Relaxed structures: amorphous Al40.5La26Si18.5Ta15 oxide

A learned potential made each cell by melting and quenching, and set its density. DFT then relaxed only the atoms.

A cell of the glass (Al12La8O50Si5Ta4), relaxed in r2SCAN:
79
Lattice="10.296 0 0 0 10.296 0 0 0 10.296" pbc="T T T"
Ta 5.322 8.066 0.192
Ta 0.448 8.756 0.211
O 2.345 4.342 0.263
Al 7.849 0.072 0.431
O 0.967 6.832 0.412
O 7.6 1.774 0.584
Al 6.014 2.477 0.759
O 6.451 4.18 0.875
Al 2.386 5.952 0.934
Al 9.482 6.059 0.9
O 3.859 6.943 0.9
O 9.027 7.79 0.907
O 4.412 9.89 0.883
O 0.004 4.714 1.706
O 0.079 1.846 1.887
O 7.897 6.027 1.967
O 0.968 9.163 1.968
O 6.022 7.899 2.055
O 7.837 9.803 2.083
Al 7.833 7.958 2.248
Al 4.316 0.597 2.317
O 5.383 2 2.277
Si 6.891 4.809 2.315
O 2.714 1.311 2.463
O 2.355 5.824 2.733
Si 1.265 1.763 2.985
O 7.851 3.644 3.002
Al 0.985 4.831 3.128
O 5.464 5.025 3.088
La 8.318 1.263 3.39
La 4.253 7.005 3.372
O 1.395 3.227 3.736
Al 1.225 9.306 3.708
O 8.531 7.957 3.85
O 4.95 0.261 3.983
O 0.65 0.675 4.083
O 2.917 9.182 4.228
O 10.079 5.59 4.263
Al 8.672 4.42 4.377
La 4.926 2.968 4.475
O 7.496 5.611 4.643
Si 9.611 7.179 4.727
O 0.668 8.01 4.687
Si 3.805 10.253 5.102
O 6.922 2.258 5.199
O 9.334 3.111 5.324
O 3.174 1.373 5.573
O 3.207 4.23 5.732
Al 7.039 6.063 6.191
La 1.321 2.82 6.342
O 3.757 6.775 6.322
O 9.085 7.067 6.288
O 5.605 4.953 6.41
O 8.457 0.37 6.465
O 4.36 9.591 6.478
Si 4.01 5.218 6.702
Ta 8.165 2.177 6.759
O 6.386 7.581 6.801
Al 4.705 8.011 7.121
O 8.061 5.102 7.319
O 0.902 5.029 7.444
O 9.714 2.523 7.879
Ta 9.736 5.95 7.932
La 8.112 8.946 7.916
O 6.863 2.451 8.015
O 3.923 4.819 8.287
O 2.229 2.364 8.641
O 9.987 7.688 8.639
O 4.345 8.347 8.794
La 6.387 4.612 8.89
La 3.664 0.368 8.959
Al 3.294 3.558 9.364
O 1.772 9.597 9.525
O 9.206 5.166 9.638
O 6.44 6.836 9.694
O 4.715 2.593 9.84
O 6.652 9.516 9.751
O 9.374 10.063 9.891
La 0.119 2.968 10.136

A cell of the glass (Al12La7O51Si5Ta5), relaxed in r2SCAN:
80
Lattice="10.3051 0 0 0 10.3051 0 0 0 10.3051" pbc="T T T"
Al 4.436 9.514 0.031
O 6.358 1.784 0.114
O 8.23 9.724 0.135
O 1.699 6.813 0.388
Ta 8.14 1.266 0.622
O 3.085 0.067 0.709
La 9.612 8.088 0.771
O 9.341 5.374 0.914
La 5.025 6.155 0.873
O 10.083 1.147 1.421
Ta 1.378 5.125 1.423
O 5.418 8.909 1.423
O 8.216 3.039 1.52
O 3.122 4.551 1.742
Si 8.276 4.572 1.915
O 6.92 5.424 2.002
O 7.306 0.531 2.417
O 0.881 3.661 2.695
La 2.76 9.119 2.739
O 7.894 8.143 2.796
O 0.262 9.341 2.8
Si 0.215 0.646 2.909
O 0.888 6.413 2.859
O 4.143 7.016 2.912
Ta 6.426 9.346 3.01
O 1.739 1.101 3.262
O 8.845 4.527 3.507
O 4.645 10.175 3.691
La 2.977 3.142 3.853
O 9.473 1.507 3.969
Al 10.02 3.285 3.953
Al 1.433 6.453 4.537
La 8.059 6.52 4.543
O 6.004 7.816 4.635
O 2.797 5.305 4.674
Ta 4.44 6.527 4.724
O 5.519 4.942 4.769
O 2.572 7.823 4.827
O 6.842 0.153 5.071
Al 5.064 0.494 5.291
Al 8.131 1.341 5.254
O 4.808 2.257 5.336
O 0.803 3.203 5.348
O 7.644 3.007 5.715
O 0.077 6.5 5.654
Al 5.944 3.524 5.832
O 1.542 9.735 6.362
O 4.296 9.709 6.433
Al 2.886 8.524 6.464
O 4.256 7.143 6.574
O 9.054 1.142 6.756
O 7.325 6.247 6.771
Si 1.058 3.197 6.975
O 2.469 3.934 7.208
O 9.421 8.658 7.179
Al 0.098 7.163 7.314
O 5.543 4.403 7.421
La 6.007 8.371 7.504
Ta 0.17 10.23 7.47
O 1.208 1.731 7.696
O 9.992 3.775 7.663
O 1.869 7.501 7.695
O 6.618 1.923 7.796
Al 8.341 2.603 7.788
Si 6.821 5.365 8.034
Al 3.884 4.073 8.216
O 7.89 4.294 8.667
O 9.86 6.419 8.787
Si 5.594 1.603 8.999
O 4.221 2.502 8.976
O 5.261 10.298 9.004
O 6.337 6.444 9.121
Al 2.673 6.915 9.174
O 0.627 9.906 9.243
O 8.979 1.905 9.345
Al 9.678 4.752 9.271
O 3.59 5.402 9.275
O 4.011 8.005 9.567
La 1.562 1.616 10.1
O 0.87 4.073 10.138

A cell of the glass (Al12La8O52Si6Ta4), relaxed in r2SCAN:
82
Lattice="10.4291 0 0 0 10.4291 0 0 0 10.4291" pbc="T T T"
O 8.775 4.616 0.148
O 0.565 6.206 0.123
La 10.396 8.518 0.373
O 9.355 1.297 0.544
O 1.051 3.388 0.524
Al 4.693 5.072 0.473
O 6.304 5.877 0.816
Al 6.925 7.539 1.027
Al 5.444 10.143 0.963
O 6.855 0.757 1.054
O 3.166 6.122 1.106
O 1.283 0.305 1.313
Si 8.008 5.195 1.526
O 8.368 6.797 1.721
O 4.293 3.856 1.812
O 5.879 8.673 1.838
O 4.098 0.396 1.895
Al 8.443 0.657 1.929
O 7.165 3.788 1.917
O 2.115 8.333 1.871
Al 2.55 10.034 2.294
Si 2.53 6.843 2.446
O 9.121 9.503 2.438
O 9.078 4.788 2.899
O 1.256 6.073 3.031
Ta 4.082 2.707 3.209
O 8.569 1.697 3.265
Al 8.117 3.312 3.355
O 3.672 6.941 3.597
O 2.338 2.443 3.654
Al 10.115 5.966 3.758
O 2.682 9.964 4.022
Si 9.071 9.081 4.06
O 5.237 1.578 4.26
O 9.642 7.57 4.272
La 5.293 9.319 4.346
O 4.288 4.129 4.573
O 7.552 9.322 4.588
O 7.546 3.684 4.973
Al 4.095 5.928 4.956
O 10.139 10.001 4.951
Al 1.475 10.021 5.25
O 10.367 5.144 5.352
O 5.48 7.009 5.425
La 1.751 3.286 5.735
O 9.969 2.724 6.036
La 5.738 2.791 6.211
O 7.868 5.94 6.241
O 2.932 5.744 6.29
O 1.58 0.94 6.427
Ta 8.808 4.192 6.442
O 1.787 8.714 6.38
Si 6.406 6.438 6.654
O 4.918 9.99 6.918
La 0.579 6.921 6.957
O 5.484 5.169 7.129
La 9.679 0.764 7.211
O 3.626 3.321 7.528
O 7.766 3.001 7.551
Al 3.739 5.113 7.772
O 6.641 7.579 7.803
O 9.633 5.053 7.997
O 9.315 8.398 7.977
La 2.672 9.828 8.227
O 7.32 10.078 8.19
Si 5.695 10.366 8.273
O 5.501 1.554 8.463
Si 7.805 8.48 8.49
O 1.752 5.098 8.636
O 10.288 2.631 8.887
O 0.503 0.015 9.118
Al 4.057 2.518 9.058
O 1.866 7.921 9.188
O 4.014 5.89 9.327
O 2.689 1.566 9.565
O 5.041 9.77 9.648
Ta 0.137 4.512 9.676
O 5.114 3.59 9.922
Al 2.353 6.375 9.9
La 7.33 2.664 10.059
O 7.782 8.315 10.096
Ta 0.796 1.555 10.367

A cell of the glass (Al12La8O52Si6Ta4), relaxed in r2SCAN:
82
Lattice="10.4291 0 0 0 10.4291 0 0 0 10.4291" pbc="T T T"
O 5.614 8.294 0.005
O 2.806 8.884 0.043
Al 8.955 8.085 0.434
O 10.312 9.265 0.399
O 9.382 1.397 0.515
O 3.688 3.41 0.477
O 0.696 4.164 0.546
O 8.324 4.786 0.462
O 1.55 0.911 0.558
Ta 1.504 7.67 0.627
O 2.691 6.103 0.753
O 10.094 6.803 0.793
Si 0.139 0.364 1.058
Al 2.351 4.348 1.107
La 3.755 0.331 1.173
Al 9.846 5.129 1.295
Si 6.17 8.102 1.524
O 7.756 8.439 1.618
O 6.859 1.587 1.666
La 6.201 4.142 1.736
O 5.744 6.654 2.153
O 1.713 7.817 2.506
O 5.369 9.194 2.468
O 10.335 0.186 2.659
O 2.348 4.379 2.866
O 9.983 5.171 3.002
La 3.705 6.641 3.315
O 3.462 2.041 3.444
O 2.958 9.993 3.398
La 8.234 0.84 3.459
O 7.811 3.29 3.545
O 4.733 4.45 3.527
Si 3.378 3.615 3.874
O 9.378 7.486 4.239
Al 5.599 9.337 4.234
Si 3.465 0.71 4.44
Si 9.987 5.978 4.368
La 1.045 9.094 4.495
O 7.285 9.383 4.587
O 5.015 0.446 4.793
O 4.837 7.934 4.957
Si 7.999 3.577 5.108
O 0.958 6.183 5.191
O 3.014 3.728 5.411
O 8.935 4.995 5.373
O 9.514 10.008 5.517
Al 8.483 8.405 5.555
O 2.445 0.643 5.675
O 8.711 2.172 5.693
O 6.633 3.76 5.889
O 7.371 7.114 6.181
Al 5.666 7.389 6.406
O 1.904 8.364 6.705
O 9.665 7.518 6.83
O 4.99 5.915 6.979
Al 8.633 6.01 6.988
Ta 8.914 0.667 7.072
Al 2.982 3.858 7.119
Al 5.95 4.5 7.272
Ta 1.027 6.76 7.276
O 2.406 5.44 7.616
O 7.85 9.658 7.58
O 10.096 5.263 7.8
O 5.424 8.382 7.842
O 0.097 0.687 7.932
O 4.573 3.563 7.924
La 2.412 0.187 7.984
O 2.051 2.662 8.006
O 7.476 5.102 8.029
O 8.304 1.957 8.466
La 0.062 3.217 8.887
Al 6.744 8.813 8.923
La 4.109 6.764 9.145
O 1.279 7.288 9.106
O 4.075 1.03 9.389
Al 4.483 2.725 9.474
O 7.966 7.477 9.483
Al 7.424 5.727 9.667
O 6.193 2.823 9.946
O 7.019 10.279 9.884
O 5.76 5.502 10.071
Ta 7.522 1.512 10.287

A cell of the glass (Al12La7O51Si5Ta5), relaxed in r2SCAN:
80
Lattice="10.3051 0 0 0 10.3051 0 0 0 10.3051" pbc="T T T"
O 5.566 1.523 0.036
O 6.779 9.625 0.366
Al 3.025 6.704 0.563
O 4.715 6.981 0.649
Si 6.144 6.282 0.746
O 2.409 5.075 0.767
O 4.121 9.792 0.876
O 9.4 1.785 1.074
Al 0.781 1.45 1.401
O 5.842 4.777 1.388
Al 0.449 8.441 1.445
O 9.075 9.151 1.424
O 7.124 7.275 1.627
Si 7.514 8.865 1.594
O 2.289 7.819 1.73
O 10.151 4.757 1.935
O 1.249 10.074 1.87
Al 1.701 4.331 2.249
Ta 3.173 9.528 2.482
O 1.278 2.594 2.684
O 3.515 3.633 2.696
La 8.503 3.084 2.949
O 10.231 7.496 2.861
Al 5.154 4.252 2.986
O 7.051 9.527 3.025
O 3.448 0.868 3.241
Al 10.015 5.867 3.447
O 4.451 8.544 3.527
O 6.246 3.048 3.653
O 1.483 5.3 3.724
O 8.239 5.387 3.682
Al 2.662 2.302 3.917
O 5.229 5.702 3.963
Al 6 8.891 4.32
La 9.159 8.959 4.342
O 9.006 1.301 4.375
La 3.117 6.698 4.601
O 2.015 8.969 4.619
Al 6.859 5.908 4.713
O 7.09 7.648 4.898
O 1.456 1.372 5.099
O 3.614 2.948 5.336
O 10.011 6.408 5.316
O 9.059 3.648 5.497
O 5.823 10.001 5.684
La 5.942 2.146 5.767
Ta 9.857 1.851 5.998
O 10.028 10.063 6.097
Ta 1.716 10.023 6.164
O 6.481 5.007 6.253
O 0.965 3.603 6.373
Al 2.715 3.725 6.614
Ta 9.973 5.056 6.553
O 3 5.452 6.615
O 3.418 0.186 6.77
O 4.376 7.733 6.77
Al 4.779 9.418 7.029
O 8.372 1.656 7.128
O 1.395 8.586 7.516
O 0.85 1.246 7.713
O 8.513 5.258 7.698
Al 3.858 6.429 7.794
O 5.889 2.964 7.937
O 0.569 6.104 8.053
Ta 6.623 4.697 8.154
O 2.711 3.1 8.279
Si 1.218 7.477 8.643
O 4.816 5.257 8.675
O 5.254 9.782 8.656
Si 1.301 2.38 8.799
O 0.036 3.365 8.988
O 2.762 7.059 9.103
La 8.069 1.587 9.448
O 7.641 3.742 9.623
O 7.003 6.141 9.665
La 9.444 5.281 10.021
O 0.441 7.748 10.049
La 4.133 3.329 10.209
Si 5.339 10.236 10.181
O 1.802 1.86 10.283

A cell of the glass (Al12La8O52Si6Ta4), relaxed in r2SCAN:
82
Lattice="10.4291 0 0 0 10.4291 0 0 0 10.4291" pbc="T T T"
La 4.343 6.154 0.097
O 4.668 8.88 0.129
O 2.054 5.621 0.159
Al 8.055 6.11 0.261
O 3.044 1.721 0.505
Si 4.583 2.249 0.584
La 8.289 3.113 0.755
La 6.835 9.818 0.918
O 6.569 5.606 1.025
O 4.786 3.751 1.172
Ta 0.811 4.875 1.289
O 9.269 5.534 1.39
O 5.312 1.137 1.545
O 0.834 1.07 2.014
O 2.039 3.854 2.341
La 3.29 0.022 2.357
O 10.001 3.432 2.441
O 9.986 9.009 2.402
O 8.262 0.94 2.589
O 4.299 6.134 2.617
O 0.819 6.399 2.561
Al 9.878 0.283 2.833
O 7.158 3.385 2.825
Ta 5.745 4.856 2.766
O 6.243 9.117 2.98
Si 0.554 7.934 3.082
O 2.063 8.544 3.198
Ta 1.13 2.556 3.426
O 6.911 5.912 3.726
Al 7.394 1.922 3.833
La 9.018 5.148 3.921
O 2.663 1.585 4.033
O 4.928 3.886 4.253
O 10.308 1.078 4.393
Si 5.92 9.714 4.426
O 6.151 0.893 4.541
O 10.347 7.581 4.542
La 3.37 7.024 4.587
O 4.298 9.424 4.666
O 0.498 3.725 4.837
O 8.23 2.754 5.192
O 2.76 4.467 5.64
Si 4.334 4.198 5.718
O 6.722 9.046 5.698
Al 0.51 8.331 6.017
O 1.27 9.907 6.013
Al 0.283 0.93 6.123
O 4.902 5.704 6.127
La 3.443 0.624 6.333
Al 1.282 3.814 6.453
O 7.481 4.848 6.479
O 1.78 7.223 6.491
Si 8.223 3.431 6.651
O 1.531 2.073 6.816
O 4.688 2.978 6.769
O 9.513 8.364 7.009
O 9.71 3.793 7.238
Al 6.247 5.778 7.287
Si 6.478 8.88 7.293
O 9.633 0.986 7.465
O 4.975 9.402 7.631
O 7.332 2.493 7.741
O 6.703 7.364 7.76
O 1.381 4.84 7.92
Al 1.795 6.559 8.13
Al 5.67 3.167 8.241
O 7.527 9.738 8.246
Al 8.183 0.962 8.358
O 5.572 4.86 8.634
O 2.77 10.397 8.603
Al 10.112 4.782 8.738
O 3.157 7.416 8.826
O 0.098 6.718 8.904
Ta 9.388 8.286 8.858
Al 3.843 9.056 9.004
O 8.446 5.021 9.365
La 1.148 1.251 9.519
O 5.319 2.134 9.555
O 0.032 9.526 9.559
O 8.349 1.128 10.073
O 0.171 3.718 10.17
O 8.117 7.815 10.262
